Relaxed surfaces of Sr3BaO4 (Cmmm)

Miller indices refer to the conventional cell with roughly a = 7.4 Å, b = 10.5 Å, c = 3.7 Å. A slab's termination, or an adsorbate's site, needn't be the most stable one. Unless it was free, the lattice is the bulk crystal's, which may come from another functional.

A (010) slab (3 Ba, 12 O and 9 Sr atoms), relaxed in r2SCAN with the first 8 atoms held:
24
Lattice="3.7154 0 0 0 7.4497 0 0 0 29.0042" pbc="T T F"
Sr 1.858 1.862 13.213
O 0 3.725 13.161
Sr 1.858 5.587 13.213
O 0 0 13.266
Sr 0 0 15.843
O 1.858 1.78 15.843
Ba 0 3.725 15.843
O 1.858 5.669 15.843
O 0 0 7.99
Sr 1.858 1.892 7.991
O 0 3.725 8.048
Sr 1.858 5.558 7.991
O 1.858 1.954 10.546
O 1.858 5.496 10.546
Ba 0 0 10.574
Sr 0 3.725 10.575
O 0 0 18.512
Sr 1.858 1.839 18.477
O 0 3.725 18.529
Sr 1.858 5.61 18.477
O 1.858 1.937 20.95
Sr 0 3.725 20.979
O 1.858 5.513 20.95
Ba 0 0 21.201

A (201) slab (4 Ba, 16 O and 12 Sr atoms), relaxed in r2SCAN:
32
Lattice="7.44 0 0 0.0004 7.44 0 0 0 23.8074" pbc="T T F"
Ba -0.001 -0.001 7.786
Sr 3.705 3.705 8.021
O 5.537 5.537 8.006
Sr 3.697 0.013 8.072
O 1.888 1.887 8.066
O 5.542 1.881 8.124
Sr 0.013 3.697 8.072
O 1.881 5.541 8.124
O 0.041 0.041 10.535
O 3.666 3.666 10.486
O 3.667 0.042 10.565
Sr 1.845 1.845 10.582
Sr 5.592 1.842 10.585
O 0.042 3.667 10.565
Sr 1.842 5.592 10.585
Ba 5.588 5.588 10.606
Sr 0.01 0.01 13.225
Sr 3.703 0.013 13.223
O 5.629 1.814 13.242
Sr 0.013 3.703 13.223
Ba 3.708 3.707 13.201
O 1.814 5.628 13.242
O 1.814 1.814 13.273
O 5.63 5.629 13.322
Sr 5.599 1.843 15.736
O 7.414 3.754 15.683
Sr 1.843 5.599 15.736
O 3.754 7.414 15.683
O 7.408 7.408 15.742
O 3.758 3.758 15.802
Sr 5.591 5.59 15.786
Ba 1.856 1.856 16.021
